Relaxed structures: amorphous Al55Hf18La16Ti11 oxide

A learned potential made each cell by melting and quenching, and DFT then relaxed it at 0 K.

A cell of the glass, with its volume free (Al20Hf7La6O61Ti4), relaxed in r2SCAN+rVV10:
98
Lattice="10.6465 0 0 0 10.6465 0 0 0 10.6465" pbc="T T T"
O 1.45 3.495 0.097
O 4.153 4.532 0.122
O 2.667 8.227 0.307
La 9.691 10.527 0.314
O 8.247 1.846 0.357
O 8.839 6.746 0.491
La 5.106 8.543 0.6
O 1.126 0.811 0.872
Al 10.588 6.607 1.105
O 7.736 4.102 1.222
Hf 2.803 4.256 1.608
O 1.64 5.938 1.614
O 3.632 2.257 1.663
Al 8.092 5.747 1.735
O 0.324 8.257 1.694
Al 8.16 2.521 2.034
Ti 2.227 7.776 2.209
O 4.092 7.309 2.323
O 8.772 10.45 2.433
Hf 2.178 1.147 2.482
O 9.724 5.73 2.506
O 2.762 9.746 2.516
O 6.789 6.325 2.723
O 9.669 2.592 2.848
O 5.642 9.751 2.806
O 6.752 1.902 2.905
O 4.337 4.57 2.969
Al 5.089 6.138 3.142
O 1.874 3.086 3.259
Al 4.133 9.908 3.6
Hf 7.241 10.575 3.707
La 10.217 9.004 3.787
O 1.775 7.499 3.937
O 0.818 0.537 4.023
O 3.468 0.856 4.191
Al 10.141 5.401 4.157
Al 10.143 1.782 4.271
La 5 2.725 4.308
O 7.979 8.937 4.541
O 5.061 6.514 4.827
O 1.096 5.135 4.886
O 8.651 1.098 4.98
Al 1.684 3.504 4.98
O 8.861 4.594 5.016
O 9.93 7 4.974
O 3.679 9.294 5.161
Al 2.192 10.536 5.244
O 6.153 0.499 5.448
La 7.48 6.856 5.364
O 0.298 2.588 5.616
Al 4.196 7.708 5.741
O 1.143 9.124 5.71
O 3.159 3.092 5.85
Hf 1.095 6.966 6.019
O 6.52 3.051 6.345
Ti 7.659 1.573 6.459
O 5.706 8.351 6.497
Al 9.238 4.343 6.711
O 1.765 0.702 6.799
O 2.942 7.16 6.804
Al 5.678 10.154 6.985
O 10.04 10.516 7.218
O 9.073 2.593 7.254
O 10.573 5.38 7.33
Al 0.137 1.671 7.373
O 8.231 7.915 7.353
Al 0.987 9.673 7.413
O 4.424 0.715 7.519
O 7.918 5.273 7.464
O 7.346 0.066 7.615
Ti 3.187 2.267 7.56
Al 6.468 4.235 7.713
O 5.354 5.609 7.759
O 0.52 7.928 7.82
Al 8.701 9.54 7.821
O 1.404 2.99 7.972
Ti 5.722 7.452 8.32
O 4.319 3.428 8.362
O 5.168 9.251 8.636
O 2.363 9.5 8.576
O 2.423 5.497 8.768
Hf 8.96 6.845 9.035
Al 3.793 10.475 9.033
Hf 0.713 4.563 9.101
Al 4.116 5.144 9.071
O 0.004 1.337 9.195
O 6.812 3.406 9.209
Hf 2.171 7.52 9.184
O 2.948 1.421 9.389
O 4.272 7.003 9.429
O 9.117 8.936 9.434
O 9.396 4.543 9.613
O 6.937 7.155 9.571
O 0.396 6.548 9.964
Al 1.408 1.83 10.102
Al 8.208 3.452 10.227
O 4.668 0.013 10.611
La 5.155 2.26 10.56

A cell of the glass, with its volume free (Al22Hf7La6O64Ti4), relaxed in r2SCAN+rVV10:
103
Lattice="10.703 0 0 0 10.703 0 0 0 10.703" pbc="T T T"
O 9.488 1.288 0.01
Ti 10.614 2.693 0.076
Al 4.497 7.534 0.219
O 8.658 9.5 0.208
O 8.949 6.858 0.286
Al 1.831 8.649 0.342
O 0.463 9.829 0.33
O 5.695 2.897 0.362
La 7.209 4.837 0.443
Hf 0.071 6.078 0.425
O 6.155 8.164 0.431
O 4.628 5.818 0.566
O 9.471 4.039 0.751
O 3.632 0.788 1.057
O 3.207 3.651 1.108
O 3.387 8.424 1.233
Al 9.922 9.105 1.599
Ti 4.401 2.277 1.725
O 0.658 7.899 1.775
O 0.398 2.449 1.928
Al 3.908 5.024 1.95
La 7.778 1.06 1.979
Ti 6.979 8.014 2.176
O 6.702 9.798 2.344
O 7.45 5.989 2.433
O 10.426 5.68 2.541
O 7.712 3.4 2.617
O 8.795 8.098 2.649
O 9.683 10.461 2.707
Hf 9.709 3.737 2.937
O 5.054 4.14 2.967
O 5.478 1.434 3.072
O 2.901 5.884 3.078
O 3.157 2.253 3.227
O 5.563 7.656 3.235
La 4.475 9.804 3.223
Al 1.464 2.248 3.309
Al 9.026 6.591 3.57
Hf 1.288 7.139 3.622
Hf 6.745 4.761 4.025
Al 10.151 0.359 4.249
O 1.171 0.752 4.157
O 0.75 3.651 4.157
O 2.241 8.809 4.237
O 9.262 1.882 4.326
O 8.881 4.824 4.46
O 10.351 7.153 4.709
Hf 4.512 2.354 4.759
Al 3.469 5.462 4.751
O 7.584 6.692 4.856
O 5.132 5.865 5.018
Al 5.975 7.499 5.101
O 5.805 9.283 5.202
O 6.344 3.159 5.262
O 3.134 3.832 5.311
O 3.726 0.529 5.374
O 1.968 6.117 5.414
Hf 1.958 10.241 5.673
O 10.505 10.065 5.772
Ti 1.272 4.051 5.923
Al 8.695 5.746 6.119
O 0.697 2.459 6.539
La 8.712 2.437 6.693
O 10.277 4.856 6.668
O 7.842 10.504 6.702
O 4.653 2.436 6.829
O 7.55 4.598 6.822
O 5.936 7.594 6.907
O 2.437 8.731 7.038
Al 6.374 9.426 6.967
Al 5.987 3.686 7.143
O 8.958 7.207 7.079
La 0.687 7.173 7.194
Al 9.413 9.939 7.192
Al 3.976 0.962 7.404
O 2.212 0.674 7.485
O 4.828 10.117 7.736
O 1.791 4.711 7.769
O 4.949 4.91 7.95
Al 0.796 1.634 8.139
O 10.075 0.569 8.208
Al 5.588 6.521 8.21
Al 3.588 8.962 8.346
O 6.783 2.588 8.369
Al 0.176 4.542 8.514
O 9.975 8.943 8.598
O 7.162 8.969 8.694
O 10.217 2.965 8.757
O 10.13 6.002 9.051
Hf 8.55 7.415 9.052
O 4.344 7.524 9.113
O 4.148 1.575 9.185
O 6.964 6.182 9.232
La 3.283 4.203 9.517
Al 5.885 1.814 9.657
O 2.773 9.704 9.73
O 1.515 1.753 9.819
Al 9.94 10.393 9.875
Al 2.907 0.697 10.165
O 1.538 7.13 10.168
O 0.991 4.399 10.275
Al 6.967 9.544 10.321
O 6.502 0.46 10.516

A cell of the glass, with its volume free (Al20Hf7La6O61Ti4), relaxed in r2SCAN+rVV10:
98
Lattice="10.4909 0 0 0 10.4909 0 0 0 10.4909" pbc="T T T"
La 3.718 10.052 0.027
O 10.012 0.194 0.216
La 8.642 3.805 0.175
Al 6.748 7.144 0.319
Hf 8.005 10.364 0.487
O 3.553 4.764 0.922
O 1.802 8.946 0.882
Ti 1.719 4.589 1.044
Al 5.378 4.37 1.054
O 7.312 1.677 1.243
O 5.576 6.17 1.207
O 7.461 8.485 1.202
O 4.967 2.511 1.271
O 2.297 0.815 1.566
O 1.709 6.527 1.627
O 4.843 8.651 1.628
Hf 3.741 6.922 1.857
Hf 0.576 10.138 1.927
O 10.352 4.846 2.063
O 10.127 8.246 2.086
O 6.927 4.133 2.217
O 8.713 10.199 2.518
Al 6.291 2.254 2.593
O 1.829 3.494 2.59
Hf 3.313 2.086 2.672
Al 0.049 6.628 2.703
Al 8.342 8.377 2.735
O 4.996 0.563 2.865
O 8.671 6.653 3.153
O 10.14 1.857 3.28
Ti 5.015 9.349 3.318
Al 0.091 3.59 3.413
O 3.828 5.717 3.449
Al 7.851 5.133 3.46
O 4.998 3.064 3.615
O 3.413 8.309 3.578
Al 8.686 0.941 3.796
O 1.087 9.92 3.836
O 6.725 8.583 3.922
O 7.164 1.719 4.037
Al 5.028 4.706 4.093
O 1.042 6.917 4.214
O 9.073 4.228 4.3
Al 1.845 8.485 4.391
O 2.941 1.573 4.482
O 6.532 5.404 4.565
O 0.828 3.728 5.059
O 9.172 10.475 5.145
O 4.919 9.682 5.427
La 0.921 1.184 5.52
La 2.427 5.352 5.556
La 5.373 1.78 5.739
O 4.469 4.398 5.723
Al 6.212 8.416 5.653
O 2.125 8.941 6.134
Hf 9.659 4.181 6.346
O 5.323 7.121 6.442
O 8.759 2.507 6.52
Al 9.001 9.522 6.548
Hf 6.166 5.257 6.638
O 10.096 8.201 6.683
Al 3.629 9.745 6.675
O 8.139 5.51 6.756
O 7.465 8.631 6.854
O 3.202 0.95 6.953
O 0.622 5.816 7.146
Al 1.181 7.729 7.29
O 6.822 0.496 7.363
O 5.983 3.362 7.398
O 0.952 2.892 7.46
O 2.813 7.003 7.547
O 9.748 0.282 7.688
Al 8.265 1.427 7.78
O 4.536 9.232 8.1
O 3.03 4.076 8.302
Ti 4.396 7.247 8.441
Hf 2.482 2.029 8.504
O 5.173 5.573 8.455
La 8.896 6.952 8.467
Al 6.569 9.52 8.483
O 9.664 4.35 8.606
Ti 1.041 4.526 8.649
Al 4.823 3.809 8.709
O 0.696 8.307 9.003
O 1.714 0.326 9.15
Al 0.086 10.075 9.135
O 8.336 9.326 9.217
O 4.402 2.047 9.26
O 6.185 7.843 9.27
O 7.906 1.874 9.422
O 0.991 5.852 9.941
O 6.097 0.067 10.039
O 6.122 3.789 10.039
O 3.411 7.432 10.117
Al 6.093 1.918 10.208
O 1.309 3.333 10.204
O 8.056 6.029 10.404
Al 1.591 7.475 10.412

A cell of the glass, with its volume free (Al20Hf6La6O61Ti5), relaxed in r2SCAN+rVV10:
98
Lattice="10.6393 0 0 0 10.6393 0 0 0 10.6393" pbc="T T T"
La 10.241 7.424 0.03
O 4.301 3.105 0.225
O 8.135 8.64 0.339
Al 2.27 9.263 0.375
O 4.132 9.382 0.491
Ti 0.667 0.703 0.658
O 1.561 2.482 0.75
Ti 0.763 4.298 0.71
O 9.781 3.136 0.829
Al 5.936 3.291 0.781
O 6.22 5.046 1.048
Al 8.196 5.169 1.109
O 1.897 7.671 1.218
O 10.167 5.529 1.403
O 2.27 4.922 1.635
O 1.904 10.472 1.737
O 4.334 6.763 1.817
Al 4.643 8.573 1.93
Al 7.993 8.423 2.092
O 10.202 0.783 2.2
O 7.907 6.567 2.19
Al 2.631 6.54 2.334
O 6.064 2.637 2.393
Al 6.07 6.304 2.356
O 9.864 8.16 2.415
O 8.239 4.052 2.508
O 6.219 8.175 2.52
Ti 9.509 2.602 2.648
O 8.264 9.858 3.081
O 3.566 1.42 3.165
Al 10.186 9.75 3.194
O 3.783 9.155 3.299
Al 5.233 1.576 3.497
O 0.059 3.645 3.454
Al 2.51 10.596 3.599
La 2.343 3.299 3.747
O 5.95 0.042 3.825
Al 6.99 3.601 3.768
O 6.086 5.28 3.81
La 9.734 6.073 3.762
O 8.246 2.065 3.937
O 1.228 9.338 3.918
O 2.588 6.079 4.035
O 1.387 1.289 4.504
Hf 7.852 0.256 4.741
O 9.799 10.346 4.835
O 5.766 2.634 4.857
Hf 4.958 9.299 4.983
O 7.984 4.378 5.146
O 8.003 7.098 5.296
O 3.444 10.409 5.409
O 5.14 7.271 5.5
O 10.472 7.595 5.529
Ti 6.658 5.919 5.581
Al 1.104 8.802 5.569
Al 0.131 0.945 5.718
Hf 3.467 6.015 5.861
O 2.494 4.162 5.958
O 6.579 10.087 6.175
O 5.111 4.811 6.311
O 8.975 1.242 6.449
O 2.446 7.882 6.351
Al 5.618 3.114 6.573
Hf 9.027 3.301 6.645
O 10.299 5.04 6.71
O 0.827 10.196 6.75
O 0.479 2.45 6.777
Hf 9.328 6.86 7.021
O 7.614 5.705 7.345
O 5.048 1.656 7.363
O 7.164 3.151 7.406
La 2.812 0.822 7.454
Al 5.973 0.164 7.698
Hf 1.355 4.131 7.652
O 2.71 5.854 7.861
Al 1.974 7.466 8.01
O 4.521 9.863 8.041
O 0.266 7.505 8.251
O 8.455 8.129 8.341
La 9.605 10.19 8.354
O 9.292 3.521 8.629
O 2.58 2.946 8.701
Ti 7.333 4.57 8.838
O 7.111 10.31 8.929
O 5.597 4.698 8.987
O 2.769 8.197 9.375
Al 4.4 8.885 9.446
Al 7.204 8.589 9.504
O 5.676 7.727 9.579
O 1.045 4.946 9.729
O 2.51 0.53 9.898
O 9.866 1.086 9.945
Al 8.961 2.552 10.034
La 3.984 5.554 10.145
O 8.337 5.621 10.051
Al 2.939 2.203 10.287
O 7.294 2.969 10.337
O 0.543 9.615 10.41

A cell of the glass, with its volume free (Al22Hf7La6O64Ti4), relaxed in r2SCAN+rVV10:
103
Lattice="10.7435 0 0 0 10.7435 0 0 0 10.7435" pbc="T T T"
O 3.369 10.644 0.034
O 1.083 4.298 0.131
Hf 1.235 0.111 0.179
O 0.003 7.133 0.226
O 9.917 0.364 0.325
O 3.668 2.653 0.331
O 5.446 8.976 0.438
O 5.554 0.917 0.941
Hf 3.499 8.514 0.933
O 8.057 7.633 0.967
O 9.438 3.503 1.126
O 5.93 3.818 1.087
O 1.592 9.179 1.212
Al 7.602 3.175 1.314
O 2.612 6.717 1.338
Al 3.831 1.089 1.418
Al 6.629 8.347 1.611
La 3.848 4.595 1.834
O 1.171 1.138 1.943
O 8.027 1.452 1.944
Al 6.593 0.549 2.298
Hf 9.911 0.767 2.39
O 5.371 7.288 2.377
O 3.901 10.024 2.419
La 0.497 7.554 2.481
O 6.971 9.671 2.774
Al 9.703 3.833 2.853
O 3.796 1.996 2.975
O 7.93 3.854 3.018
O 10.387 9.827 3.293
O 0.015 5.102 3.358
O 10.228 2.336 3.653
O 5.373 4.629 3.731
Al 5.681 6.429 3.835
O 6.168 1.112 3.92
O 2.692 4.584 4.098
Ti 3.632 9.422 4.086
O 2.493 8.047 4.249
La 1.794 2.07 4.274
O 7.314 6.128 4.461
Al 4.588 1.428 4.606
O 10.157 7.511 4.569
Ti 7.168 4.25 4.678
Al 1.089 5.03 4.722
O 3.19 0.242 4.848
Al 9.708 9.339 4.876
O 8.843 0.25 5.037
O 8.046 8.583 4.972
O 4.554 6.468 5.124
O 5.142 9.111 5.087
Hf 6.961 10.225 5.089
Al 8.616 6.973 5.226
Al 4.276 4.567 5.267
O 4.071 2.772 5.612
O 8.598 4.011 5.669
Al 2.999 6.986 5.718
O 1.325 6.379 5.818
O 0.906 3.732 5.908
O 5.981 4.238 6.212
O 5.371 0.663 6.254
La 9.598 1.989 6.48
O 10.489 9.074 6.483
O 1.126 1.207 6.632
Al 0.058 7.274 6.656
O 3.348 5.218 6.753
O 9.235 6.445 6.77
O 3.427 8.104 7.034
O 6.829 9.506 7.025
Ti 4.853 9.688 7.041
Al 1.941 4.266 7.265
Hf 5.475 2.475 7.425
O 7.42 2.217 7.524
O 3.216 10.442 7.778
O 9.463 0.255 8.106
Ti 2.068 1.118 8.09
O 2.806 2.925 8.131
La 7.958 4.735 8.091
O 0.884 7.707 8.222
Al 10.266 9.423 8.228
Al 2.341 8.839 8.327
O 1.011 5.059 8.473
La 4.719 6.284 8.564
O 6.851 6.993 8.686
Al 7.183 8.811 8.674
O 5.216 9.196 8.756
O 5.585 3.963 8.886
O 9.647 2.919 9.009
O 1.087 10.074 8.955
O 5.15 1.386 9.148
O 9.004 8.46 9.067
Hf 8.583 1.127 9.652
O 2.98 7.884 9.728
O 7.203 10.37 9.734
O 1.461 1.796 9.784
O 9.127 5.445 9.927
Al 2.416 3.385 9.96
O 3.295 5.066 10.002
Hf 1.534 6.283 9.988
Al 5.389 10.535 10.113
Al 10.154 4.023 10.313
O 7.359 2.559 10.359
Al 5.528 2.79 10.352
Al 9.064 7.177 10.372

A cell of the glass, with its volume free (Al20Hf7La6O61Ti4), relaxed in r2SCAN+rVV10:
98
Lattice="10.675 0 0 0 10.675 0 0 0 10.675" pbc="T T T"
O 0.853 1.497 0.027
Al 8.063 2.46 0.11
Al 1.817 4.818 0.155
La 5.02 4.188 0.346
O 5.557 7.104 0.294
O 6.069 9.975 0.252
Al 5.22 0.783 0.369
O 6.42 2.08 0.449
Al 7.515 6.679 0.408
Al 0.88 9.186 0.443
O 2.764 3.473 0.765
O 10.016 8.298 0.86
O 2.619 9.211 0.882
O 7.098 5.036 1.071
O 9.195 3.253 1.26
La 8.159 9.85 1.428
O 1.09 5.551 1.547
Al 10.394 6.699 1.566
Ti 10.474 1.612 1.724
O 4.191 0.774 1.778
O 3.633 6.687 1.963
O 7.344 7.607 2.002
O 0.426 10.314 1.974
Al 8.341 4.478 2.243
Ti 5.464 7.244 2.319
O 5.051 3.258 2.539
O 0.916 2.384 2.749
O 9.159 5.995 2.681
O 9.016 1.081 2.815
O 0.833 7.625 2.88
Al 4.998 1.584 3.114
O 5.126 8.826 3.053
La 2.999 9.874 3.064
O 6.494 0.42 3.218
Al 0.041 9.165 3.334
Hf 2.133 6.055 3.379
O 6.005 6.001 3.531
O 9.065 8.803 3.528
O 7.633 3.627 3.64
Al 8.189 7.258 3.695
O 3.477 1.334 4.203
Hf 5.567 4.196 4.208
Hf 7.946 1.724 4.374
O 3.528 4.753 4.396
O 0.711 4.995 4.38
Al 6.209 9.684 4.369
O 1.083 9.653 4.661
O 5.802 2.166 4.834
O 6.928 8.111 4.792
La 1.602 2.77 4.885
O 2.571 7.219 4.974
O 8.518 6.162 5.206
O 9.79 1.946 5.381
O 4.802 10.106 5.364
O 7.48 10.657 5.533
Al 4.461 1.311 5.727
Al 1.546 8.41 5.815
Hf 10.319 5.645 6.005
O 5.973 4.865 6.167
Hf 6.914 6.795 6.411
O 3.663 2.849 6.453
O 0.294 7.389 6.515
La 3.563 5.487 6.677
O 5.017 7.423 6.722
O 7.75 2.751 6.798
O 1.27 4.409 6.817
Al 9.244 1.866 7.036
O 2.432 9.048 7.136
O 8.318 8.172 7.156
Ti 7.789 9.879 7.151
Hf 4.329 9.311 7.282
O 4.383 0.709 7.415
Ti 6.839 4.026 7.833
O 9.048 0.291 7.919
O 9.645 5.291 7.86
Al 3.995 2.235 8.193
O 10.517 2.204 8.202
O 6.318 9.62 8.159
Al 0.975 3.539 8.291
O 7.04 5.783 8.256
O 5.265 3.495 8.572
O 2.42 2.772 8.814
La 9.992 7.803 8.928
O 4.33 8.518 9.217
Al 10.324 0.812 9.425
O 8.128 3.543 9.386
Al 9.429 4.733 9.528
O 0.274 9.881 9.586
O 0.485 4.365 9.76
Al 6.058 8.681 9.761
O 4.049 1.428 9.917
O 3.166 5.589 9.93
O 7.72 8.091 9.982
O 1.354 7.537 10.157
Al 2.492 2.054 10.487
O 9.015 0.991 10.623
Hf 3.301 7.515 10.625
O 9.241 6.055 10.658
